Relaxed point defects in MgSiAsP (I212121)

Each is one defect in a periodic cell, named by the atoms that it adds and removes. Nearby atoms may have rearranged, and its site needn't be the most stable one. Unless it was free, the lattice is the bulk crystal's, which may come from another functional.

One interstitial N atom (As12Mg12NP12Si12, charge +1), loosely relaxed in r2SCAN:
49
Lattice="-2.8903 -8.7807 -5.218 2.8903 -8.7807 5.218 -11.5612 0 0" pbc="T T T"
Si -5.826 -10.33 -4.001
Si -11.545 -10.242 -3.952
Mg -8.609 -7.325 -3.977
Mg -3.161 -7.677 -3.941
As -4.495 -11.702 -2.665
As -4.511 -5.82 -2.678
As -10.327 -11.702 -2.56
As -6.998 -8.803 -2.63
As -12.772 -8.736 -2.645
As -10.17 -5.85 -2.533
Si -5.73 -13.135 -1.292
Si -11.866 -12.951 -1.346
Mg -2.956 -10.136 -1.284
Si -11.53 -7.283 -1.262
Si -5.772 -7.301 -1.284
Mg -2.843 -4.374 -1.285
Mg -8.657 -10.22 -1.196
Mg -8.626 -4.351 -1.142
P -1.571 -0.415 -0.153
P -10.88 -14.548 -0.115
P -4.326 -14.346 -0.019
P -7.122 -11.912 -0.026
P -1.606 -11.804 0.023
P -10.095 -8.488 0.027
P -4.346 -8.465 -0.004
P -7.202 -6.104 0
P -1.461 -6.126 -0.023
P -4.377 -2.749 -0.016
P -10.111 -2.64 0.004
P -7.161 -0.308 0.06
N -9.301 -14.404 0.204
Mg -0.037 -4.373 1.133
Si -8.426 -13.245 1.185
Mg 0.029 -10.221 1.235
Si -2.943 -13.127 1.25
Mg -5.766 -10.163 1.283
Si -8.627 -7.291 1.272
Si -2.897 -7.307 1.282
Mg -5.793 -4.429 1.28
As -9.833 -11.788 2.45
As -4.175 -11.695 2.633
As -1.649 -8.79 2.613
As -9.992 -5.852 2.56
As -7.37 -8.667 2.743
As -4.14 -5.852 2.665
Si -8.654 -10.293 3.884
Si -2.884 -10.271 3.957
Mg -0.038 -7.318 3.978
Mg -5.659 -7.243 4.29

One interstitial N atom (As12Mg12NP12Si12, charge -2, atomic moments summing to 0.6 μB), loosely relaxed in r2SCAN:
49
Lattice="-2.8903 -8.7807 -5.218 2.8903 -8.7807 5.218 -11.5612 0 0" pbc="T T T"
Si -11.502 -10.189 -3.963
Mg -2.87 -7.199 -3.926
Mg -8.581 -7.371 -3.834
As -10.277 -11.659 -2.576
As -6.859 -8.868 -2.638
As -12.812 -8.773 -2.609
As -10.322 -5.842 -2.588
As -4.451 -5.753 -2.455
As -4.456 -11.719 -2.406
Si -11.588 -13.155 -1.308
Si -11.552 -7.333 -1.253
Si -5.784 -7.318 -1.27
Si -5.74 -13.202 -1.179
Mg -8.568 -10.191 -1.231
Mg -8.64 -4.391 -1.22
Mg -2.853 -10.193 -1.132
Mg -2.731 -4.211 -1.026
Si -11.874 -1.743 -0.929
P -10.11 -14.379 -0.093
P -7.211 -12.001 0.013
P -1.431 -11.977 0.014
P -10.072 -8.495 -0.024
P -1.431 -6.195 0.014
P -7.21 -6.106 0.015
N -1.424 -2.852 0.004
P -9.967 -2.613 -0.016
P -4.45 -2.615 0.046
P -7.208 -0.15 0.015
P -1.428 -0.042 0.013
P -4.309 -14.377 0.124
P -4.346 -8.496 0.051
Si -2.534 -1.754 0.943
Mg -0.125 -4.211 1.046
Si -8.676 -13.205 1.208
Mg -0.007 -10.191 1.154
Si -2.833 -13.153 1.339
Mg -5.852 -10.193 1.255
Si -8.636 -7.319 1.299
Si -2.872 -7.33 1.281
Mg -5.778 -4.392 1.251
As -9.96 -11.713 2.426
As -9.969 -5.755 2.484
As -4.145 -11.654 2.606
As -1.61 -8.773 2.632
As -4.097 -5.84 2.623
As -7.557 -8.87 2.667
Mg -5.837 -7.372 3.866
Si -2.913 -10.189 3.992
Mg 0.007 -7.2 3.956

One interstitial N atom (As12Mg12NP12Si12, atomic moments summing to 0.5 μB), loosely relaxed in r2SCAN:
49
Lattice="-2.8903 -8.7807 -5.218 2.8903 -8.7807 5.218 -11.5612 0 0" pbc="T T T"
Si -5.819 -10.301 -3.984
Si -11.545 -10.219 -3.968
Mg -8.63 -7.319 -3.95
Mg -3.123 -7.556 -3.948
As -4.489 -11.703 -2.672
As -12.78 -8.73 -2.651
As -10.349 -11.713 -2.597
As -7.028 -8.817 -2.6
As -4.563 -5.848 -2.624
As -10.131 -5.835 -2.46
Si -11.85 -13.051 -1.404
Si -5.727 -13.136 -1.286
Mg -2.929 -10.165 -1.273
Si -11.53 -7.292 -1.264
Mg -2.878 -4.381 -1.303
Mg -8.677 -10.271 -1.181
Si -5.806 -7.309 -1.247
Mg -8.586 -4.344 -1.085
P -10.784 -14.572 -0.193
P -1.488 -6.13 -0.066
P -1.547 -0.368 -0.107
P -4.337 -14.356 -0.002
P -7.104 -11.913 0.001
P -1.569 -11.868 0.001
P -10.115 -8.518 0.022
P -4.344 -8.486 -0.003
P -4.367 -2.717 -0.016
P -10.109 -2.618 -0.01
P -7.18 -0.266 0.03
P -7.211 -6.13 0.059
N -9.207 -14.376 0.231
Mg -0.069 -4.362 1.053
Si -8.392 -13.263 1.24
Mg 0.022 -10.269 1.228
Si -2.935 -13.142 1.261
Mg -5.767 -10.163 1.287
Si -8.681 -7.307 1.293
Si -2.894 -7.304 1.26
Mg -5.777 -4.418 1.27
As -9.822 -11.796 2.489
As -10.091 -5.83 2.475
As -4.165 -11.69 2.64
As -1.636 -8.787 2.594
As -4.126 -5.85 2.648
As -7.386 -8.679 2.719
Si -8.665 -10.268 3.896
Si -2.883 -10.243 3.956
Mg -0.03 -7.305 3.977
Mg -5.703 -7.192 4.249

One interstitial C atom (As12CMg12P12Si12, charge +2), loosely relaxed in r2SCAN:
49
Lattice="-2.8903 -8.7807 -5.218 2.8903 -8.7807 5.218 -11.5612 0 0" pbc="T T T"
P -4.977 -8.212 -4.776
Si -5.606 -10.725 -4.056
Si -11.576 -10.309 -4.002
Mg -8.732 -7.375 -3.955
Mg -2.647 -7.108 -3.891
As -6.595 -8.733 -3.032
As -10.321 -11.802 -2.717
As -12.831 -8.863 -2.638
As -10.342 -5.851 -2.624
As -4.493 -5.867 -2.576
As -4.409 -11.945 -2.538
Mg -8.667 -10.318 -1.427
Si -11.556 -13.214 -1.303
Si -11.565 -7.38 -1.31
Si -5.827 -13.216 -1.197
Mg -2.889 -10.311 -1.202
Si -5.673 -7.39 -1.237
Mg -8.665 -4.468 -1.201
Mg -2.814 -4.513 -1.181
P -10.024 -14.313 -0.07
P -10.038 -8.594 -0.144
P -7.217 -6.271 -0.063
P -1.437 -12.049 -0.027
P -7.212 -11.878 -0.025
P -1.418 -6.258 0.039
P -4.36 -2.867 0.009
P -10.141 -2.687 -0.045
P -7.19 -0.34 0.025
P -4.428 -14.361 0.127
P -4.338 -8.63 0.07
C -1.516 -0.996 0.072
Mg 0.04 -10.297 1.118
Mg 0.073 -4.482 1.114
Si -8.654 -13.099 1.243
Si -8.653 -7.435 1.236
Mg -5.796 -4.59 1.222
Si -2.874 -13.189 1.285
Si -2.878 -7.425 1.311
Mg -5.829 -10.269 1.407
As -9.861 -5.888 2.517
As -9.999 -11.749 2.619
As -1.583 -8.902 2.613
As -4.117 -11.769 2.67
As -4.129 -5.952 2.658
As -7.549 -8.827 2.771
Mg -0.319 -6.928 3.646
Si -2.851 -10.326 3.996
Mg -5.766 -7.403 4.036
Si -8.839 -10.317 4.071

One interstitial C atom (As12CMg12P12Si12, charge +4), loosely relaxed in r2SCAN:
49
Lattice="-2.8903 -8.7807 -5.218 2.8903 -8.7807 5.218 -11.5612 0 0" pbc="T T T"
Mg -2.843 -7.193 -4.062
Si -6.019 -10.227 -3.97
Si -11.48 -10.11 -3.869
Mg -8.771 -7.336 -3.895
As -4.492 -11.752 -2.925
As -10.34 -11.67 -2.588
As -7.078 -8.756 -2.557
As -12.802 -8.655 -2.646
As -4.522 -5.859 -2.64
As -10.322 -5.763 -2.54
Mg -2.824 -10.199 -1.325
Si -11.556 -7.277 -1.257
Si -5.747 -7.312 -1.269
Si -11.593 -13.118 -1.241
Mg -8.698 -10.239 -1.193
Mg -2.91 -4.385 -1.235
Mg -8.611 -4.482 -1.126
Si -5.891 -13.444 -1.046
P -10.089 -14.301 -0.062
P -4.323 -8.569 -0.051
P -1.519 -6.159 -0.057
P -7.197 -11.972 -0.043
P -1.548 -11.966 -0.04
P -10.13 -8.49 -0.011
P -4.422 -2.686 -0.043
P -7.267 -0.205 -0.044
P -4.342 -14.399 0.14
P -7.158 -6.142 0.052
P -10.341 -2.437 0.231
P -1.15 -0.69 0.295
Mg 0.13 -4.713 1.035
Mg -0.03 -10.254 1.12
Si -8.657 -13.158 1.238
Mg -5.72 -10.29 1.156
Si -2.857 -7.408 1.231
Si -8.646 -7.346 1.211
C -0.319 -2.028 1.164
Mg -5.822 -4.362 1.28
Si -2.913 -13.131 1.35
As -9.957 -11.713 2.537
As -7.336 -8.776 2.496
As -4.064 -5.828 2.517
As -1.624 -8.859 2.603
As -4.219 -11.698 2.696
As -9.846 -5.918 2.661
Si -8.615 -10.238 3.687
Mg -0.231 -7.1 3.797
Mg -5.795 -7.251 3.932
Si -2.945 -10.218 3.966

One interstitial C atom (As12CMg12P12Si12), loosely relaxed in r2SCAN:
49
Lattice="-2.8903 -8.7807 -5.218 2.8903 -8.7807 5.218 -11.5612 0 0" pbc="T T T"
Si -5.693 -10.376 -4.188
Si -11.533 -10.359 -3.967
Mg -8.674 -7.387 -4.014
Mg -2.482 -7.08 -3.852
As -6.95 -8.893 -2.791
As -4.53 -11.782 -2.692
As -10.295 -11.822 -2.634
As -12.794 -8.912 -2.596
As -4.542 -5.96 -2.624
As -10.309 -5.921 -2.633
Mg -8.65 -10.259 -1.362
Si -11.562 -13.234 -1.259
Si -5.854 -13.107 -1.281
Si -5.792 -7.463 -1.31
Si -11.55 -7.407 -1.27
Mg -2.934 -10.341 -1.238
Mg -8.648 -4.539 -1.201
Mg -2.909 -4.493 -1.216
P -9.959 -14.273 -0.052
P -1.433 -16.708 -0.011
P -1.446 -12.04 -0.005
P -7.227 -11.863 -0.009
P -10.092 -8.608 -0.024
P -4.354 -8.609 0.012
P -7.226 -6.286 0
P -1.443 -6.229 -0.004
P -10.061 -2.805 0.023
P -4.392 -2.797 -0.022
C -1.441 -0.873 -0.01
P -7.226 -0.352 -0.002
P -4.494 -14.271 0.053
Mg 0.044 -10.339 1.221
Mg -5.798 -4.542 1.197
Mg 0.024 -4.505 1.224
Si -2.888 -13.23 1.257
Si -8.596 -13.105 1.272
Mg -5.796 -10.264 1.339
Si -8.654 -7.473 1.307
Si -2.897 -7.409 1.261
As -4.157 -11.817 2.626
As -1.655 -8.913 2.59
As -9.908 -5.98 2.635
As -4.14 -5.928 2.628
As -9.927 -11.783 2.678
As -7.487 -8.905 2.781
Mg -0.415 -7.093 3.873
Si -2.919 -10.357 3.961
Mg -5.783 -7.389 4.012
Si -8.754 -10.385 4.173

One interstitial C atom (As12CMg12P12Si12, charge -2), relaxed in r2SCAN:
49
Lattice="-2.8903 -8.7807 -5.218 2.8903 -8.7807 5.218 -11.5612 0 0" pbc="T T T"
Mg -2.835 -7.218 -4.232
Si -11.567 -10.232 -3.967
Si -5.725 -10.26 -3.891
Mg -8.719 -7.296 -3.814
As -4.519 -5.842 -2.787
As -10.253 -11.638 -2.636
As -12.865 -8.737 -2.649
As -4.515 -11.731 -2.532
As -6.953 -8.755 -2.53
As -10.364 -5.81 -2.525
Mg -2.912 -4.452 -1.307
Si -5.799 -13.168 -1.194
Si -11.614 -7.315 -1.233
Si -5.597 -7.256 -1.239
Mg -2.828 -10.284 -1.135
Mg -8.68 -10.204 -1.144
Mg -8.648 -4.388 -1.147
Mg -3.042 -16.158 -0.667
P -9.993 -14.401 -0.221
P -6.835 -5.746 -0.184
P -4.188 -2.555 -0.106
P -1.467 -12.007 -0.023
P -7.222 -11.928 0.023
P -10.189 -8.526 0.04
P -1.442 -6.07 0.036
P -4.251 -8.514 0.056
P -10.131 -2.765 0.122
P -1.363 -0.368 0.087
P -7.197 -0.225 0.056
P -4.471 -14.263 0.234
Si -8.675 -13.205 1.164
Mg -0.148 -10.301 1.219
Mg -5.539 -4.143 1.186
Si -2.911 -12.959 1.278
Mg -5.803 -10.174 1.254
Si -2.841 -7.269 1.323
C -7.867 -6.004 1.252
Mg 0.057 -4.503 1.436
Si -9.049 -7.343 1.616
As -9.965 -11.771 2.539
As -4.15 -5.824 2.626
As -4.209 -11.607 2.711
As -7.57 -8.874 2.687
As -1.566 -8.664 2.737
Si -8.046 -5.068 2.85
As 1.381 -5.944 3.141
Mg -5.753 -7.42 3.925
Si -8.691 -10.424 4.008
Si -2.878 -10.166 3.974

One interstitial C atom (As12CMg12P12Si12, charge -1, atomic moments summing to 0.5 μB), loosely relaxed in r2SCAN:
49
Lattice="-2.8903 -8.7807 -5.218 2.8903 -8.7807 5.218 -11.5612 0 0" pbc="T T T"
Mg -2.833 -7.244 -4.143
Si -11.572 -10.244 -3.96
Si -5.731 -10.22 -3.891
Mg -8.731 -7.299 -3.875
As -4.532 -5.825 -2.746
As -10.257 -11.655 -2.629
As -12.848 -8.754 -2.619
As -10.354 -5.82 -2.554
As -4.529 -11.692 -2.525
As -7.003 -8.742 -2.538
Si -5.671 -7.242 -1.259
Mg -2.904 -4.436 -1.298
Si -5.781 -13.167 -1.197
Si -11.603 -7.307 -1.233
Mg -8.662 -4.347 -1.205
Mg -2.853 -10.262 -1.109
Mg -8.679 -10.219 -1.144
Mg -3.049 -16.165 -0.77
P -9.988 -14.448 -0.194
P -1.467 -12.016 -0.059
P -6.838 -5.712 -0.055
P -4.168 -2.528 -0.119
P -7.216 -11.937 0.014
P -10.17 -8.53 0.022
P -1.45 -6.072 0.022
P -4.314 -8.47 0.058
P -10.134 -2.764 0.114
P -7.199 -0.257 0.05
P -1.366 -0.331 0.084
P -4.445 -14.279 0.207
Si -8.668 -13.187 1.17
Mg -0.147 -10.313 1.184
Mg -5.803 -10.19 1.246
Mg -5.482 -4.069 1.236
Si -2.891 -12.977 1.251
Si -2.861 -7.255 1.306
C -7.754 -6.122 1.386
Mg -0.008 -4.453 1.395
Si -9.041 -7.429 1.637
As -9.97 -11.756 2.536
As -4.143 -5.812 2.635
As -4.184 -11.625 2.68
As -7.547 -8.897 2.713
As -1.592 -8.685 2.683
As 1.367 -5.919 3.029
Si -8.039 -5.07 2.972
Mg -5.719 -7.437 3.929
Si -8.706 -10.417 4.024
Si -2.875 -10.178 3.958

One interstitial C atom (As12CMg12P12Si12, charge +1, atomic moments summing to 0.5 μB), loosely relaxed in r2SCAN:
49
Lattice="-2.8903 -8.7807 -5.218 2.8903 -8.7807 5.218 -11.5612 0 0" pbc="T T T"
Mg -8.688 -7.324 -4.072
Si -11.548 -10.347 -3.952
Si -5.784 -10.268 -3.97
Mg -3.009 -7.637 -3.668
As -10.805 -6.019 -3.076
As -7.021 -8.737 -2.678
As -10.234 -11.729 -2.615
As -4.534 -11.706 -2.601
As -4.516 -5.839 -2.597
As -12.812 -9.04 -2.427
Mg -8.707 -4.367 -1.4
Si -5.806 -13.143 -1.271
Mg -8.674 -10.138 -1.294
Si -5.807 -7.287 -1.288
Si -11.673 -7.367 -1.245
Mg -2.84 -4.392 -1.246
Si -11.404 -13.112 -1.135
Mg -2.986 -10.34 -1.056
P -7.179 -11.821 -0.058
P -7.314 -6.075 -0.106
P -10.135 -2.708 -0.056
P -4.368 -14.336 0.01
C -10.061 -13.639 0.019
P -1.412 -11.984 0.044
P -10.116 -8.423 -0.032
P -4.344 -8.436 0.004
P -1.419 -6.077 0.043
P -4.292 -2.706 -0.024
P -7.172 -0.389 0.028
P -1.462 -0.275 0.012
P -9.626 -15.267 0.508
Si -8.838 -12.756 1.073
Mg -5.806 -4.402 1.132
Si -2.856 -13.185 1.243
Mg -5.747 -10.185 1.2
Mg -0.072 -10.117 1.162
Si -8.678 -7.252 1.268
Si -2.893 -7.26 1.284
Mg 0.075 -4.402 1.34
As -4.112 -11.691 2.535
As -7.439 -8.787 2.543
As -10.017 -11.536 2.621
As -1.659 -8.727 2.649
As -4.183 -5.809 2.596
As -9.808 -5.826 2.756
Mg -5.559 -7.607 3.795
Si -2.847 -10.304 3.952
Si -8.672 -10.195 3.963
Mg 0.018 -7.285 4.039

One interstitial C atom (As12CMg12P12Si12, charge +3, atomic moments summing to 0.5 μB), loosely relaxed in r2SCAN:
49
Lattice="-2.8903 -8.7807 -5.218 2.8903 -8.7807 5.218 -11.5612 0 0" pbc="T T T"
P -4.008 -9.491 -4.747
Si -6.045 -10.267 -3.998
Mg -2.854 -7.189 -4.018
Si -11.466 -10.137 -3.895
Mg -8.747 -7.297 -3.912
C -3.138 -10.754 -3.735
As -4.686 -12.025 -3.115
As -12.723 -8.637 -2.664
As -10.318 -11.698 -2.61
As -7.084 -8.778 -2.576
As -4.541 -5.83 -2.626
As -10.28 -5.725 -2.511
Mg -2.838 -10.239 -1.512
Si -11.501 -7.284 -1.264
Si -5.752 -7.33 -1.284
Si -5.762 -13.235 -1.201
Si -11.59 -13.12 -1.243
Mg -8.704 -10.249 -1.2
Mg -2.901 -4.377 -1.23
Mg -8.557 -4.461 -1.094
P -7.2 -11.948 -0.057
P -1.568 -11.943 -0.084
P -4.298 -8.594 -0.115
P -1.508 -6.197 -0.115
P -4.46 -2.658 -0.104
P -10.097 -14.286 -0.019
P -10.113 -8.508 0.01
P -7.255 -0.193 -0.035
P -4.381 -14.346 0.115
P -7.157 -6.188 0.071
P -10.392 -2.462 0.357
Mg 0.161 -4.773 0.977
Mg -0.054 -10.256 1.115
Mg -5.768 -10.237 1.146
Si -8.63 -13.129 1.249
Si -2.867 -7.398 1.198
Mg -5.784 -4.389 1.248
Si -2.927 -13.119 1.316
Si -8.637 -7.382 1.266
As -9.96 -11.692 2.548
As -4.064 -5.835 2.524
As -4.247 -11.669 2.647
As -7.363 -8.802 2.609
As -1.626 -8.834 2.587
As -9.856 -5.936 2.677
Si -8.666 -10.257 3.824
Mg -0.255 -7.077 3.825
Si -2.975 -10.191 3.918
Mg -5.79 -7.223 3.958

One interstitial O atom (As12Mg12OP12Si12, charge -2), loosely relaxed in r2SCAN:
49
Lattice="-2.8903 -8.7807 -5.218 2.8903 -8.7807 5.218 -11.5612 0 0" pbc="T T T"
Si -5.799 -10.159 -3.985
Si -11.476 -10.348 -3.935
Mg -2.857 -7.33 -3.926
As -10.176 -11.844 -2.663
As -7.099 -8.671 -2.721
As -4.506 -5.84 -2.671
As -4.576 -11.659 -2.618
As -12.71 -8.825 -2.617
As -10.205 -5.868 -2.649
Mg -8.609 -10.258 -1.306
Si -11.419 -7.372 -1.265
Si -5.813 -7.281 -1.315
Si -11.518 -13.157 -1.248
Si -5.795 -13.073 -1.165
Mg -2.882 -10.199 -1.209
Mg -8.6 -4.395 -1.207
Mg -2.983 -4.497 -1.028
P -1.242 -6.147 -0.064
P -4.244 -14.232 -0.031
P -1.377 -11.9 -0.021
P -10.011 -8.581 0.014
P -4.35 -8.46 -0.045
P -10.099 -2.689 0.022
P -4.352 -2.54 0.002
P -7.259 -0.33 -0.012
P -1.409 -0.213 0.012
P -10.14 -14.304 0.126
P -7.216 -11.873 0.112
P -7.19 -6.107 0.053
O -3.92 -5.509 0.374
Mg -5.814 -16.005 0.916
Si -3.145 -6.847 1.033
Si -2.801 -13.112 1.244
Mg -0.004 -4.387 1.248
Mg -5.71 -10.164 1.292
Mg 0.005 -10.195 1.335
Si -8.629 -7.315 1.276
Mg -5.417 -4.627 1.276
Si -8.656 -13.12 1.357
As -1.74 -8.66 2.473
As -4.083 -11.691 2.614
As -9.907 -5.852 2.634
As -9.967 -11.735 2.733
As -7.406 -8.764 2.681
As -4.056 -6.041 3.144
Si -2.833 -10.15 3.896
Mg -0.053 -7.338 3.938
Si -8.67 -10.252 3.999
Mg -5.915 -7.355 4.24

One interstitial O atom (As12Mg12OP12Si12), loosely relaxed in r2SCAN:
49
Lattice="-2.8903 -8.7807 -5.218 2.8903 -8.7807 5.218 -11.5612 0 0" pbc="T T T"
Mg -8.745 -7.349 -4.112
Mg -2.861 -7.286 -4.099
Si -11.579 -10.166 -4.024
Si -5.76 -10.227 -3.921
As -10.346 -11.644 -2.662
As -12.855 -8.736 -2.66
As -4.437 -11.614 -2.551
As -7.078 -8.78 -2.627
As -10.229 -5.873 -2.574
As -4.478 -5.918 -2.536
Si -11.55 -13.159 -1.294
Si -11.579 -7.32 -1.313
Si -5.606 -13.107 -1.165
Mg -8.664 -10.281 -1.211
Si -5.776 -7.406 -1.244
Mg -2.835 -10.166 -1.143
Mg -8.636 -4.397 -1.084
Mg -2.901 -4.422 -1.138
P -10.058 -14.353 -0.095
P -10.253 -8.638 -0.059
P -7.173 -11.975 0.006
P -1.456 -12.02 -0.006
P -1.393 -6.129 0.007
P -10.14 -2.665 0.025
P -4.322 -2.618 0.029
P -1.447 -0.278 0.001
P -4.267 -14.376 0.087
P -4.338 -8.504 0.128
P -7.329 -6.337 0.128
Si -8.605 -13.209 1.254
Si -2.822 -13.222 1.34
Mg -0.023 -10.359 1.253
Mg -5.747 -10.308 1.317
Si -8.88 -7.54 1.269
Si -2.794 -7.309 1.292
Mg 0.001 -4.39 1.273
O -6.435 -5.985 1.437
Mg -5.547 -4.244 1.517
As -9.935 -11.811 2.614
As -7.53 -8.91 2.582
As -1.599 -8.833 2.619
As -9.934 -5.895 2.608
As -4.099 -11.782 2.685
As -3.838 -5.776 2.69
Mg -5.996 -6.982 3.295
Si -8.729 -10.322 3.98
Si -2.918 -10.221 3.986
Mg -0.009 -7.331 4.013
P -4.464 -8.959 5.027

One interstitial O atom (As12Mg12OP12Si12, charge -1, atomic moments summing to 0.5 μB), loosely relaxed in r2SCAN:
49
Lattice="-2.8903 -8.7807 -5.218 2.8903 -8.7807 5.218 -11.5612 0 0" pbc="T T T"
Mg -8.672 -7.247 -4.22
Si -5.792 -10.169 -3.97
Si -11.502 -10.349 -3.925
Mg -2.834 -7.332 -3.941
As -7.09 -8.699 -2.689
As -4.504 -5.848 -2.687
As -10.183 -11.828 -2.643
As -4.571 -11.696 -2.636
As -12.725 -8.831 -2.606
As -10.22 -5.858 -2.644
Mg -8.635 -10.25 -1.27
Si -11.439 -7.368 -1.283
Si -5.819 -7.273 -1.323
Si -11.519 -13.141 -1.23
Si -5.726 -13.128 -1.169
Mg -2.889 -10.224 -1.24
Mg -8.599 -4.39 -1.216
Mg -3.019 -4.449 -1.058
P -4.349 -8.464 -0.083
P -1.271 -6.117 -0.112
P -4.214 -14.237 0.04
P -7.214 -11.934 0.044
P -1.372 -11.866 0.01
P -10.052 -8.561 0.031
P -10.094 -2.703 0.014
P -4.365 -2.513 0.008
P -7.293 -0.291 0.041
P -1.39 -0.242 0.029
P -10.106 -14.331 0.068
P -7.202 -6.113 0.054
O -3.986 -5.441 0.367
Si -3.181 -6.793 0.887
Mg -5.725 -10.192 1.234
Mg -5.497 -4.566 1.211
Mg 0.008 -4.403 1.231
Si -8.658 -13.135 1.33
Si -2.786 -13.074 1.282
Si -8.648 -7.311 1.281
Mg -0.009 -10.147 1.359
As -4.09 -11.657 2.625
As -7.418 -8.795 2.635
As -1.793 -8.565 2.629
As -9.971 -11.726 2.705
As -9.906 -5.843 2.654
As -3.759 -6.314 3.159
Si -8.663 -10.27 3.991
Si -2.896 -10.13 3.97
Mg 0.013 -7.306 4.048
Mg -5.903 -7.373 4.135
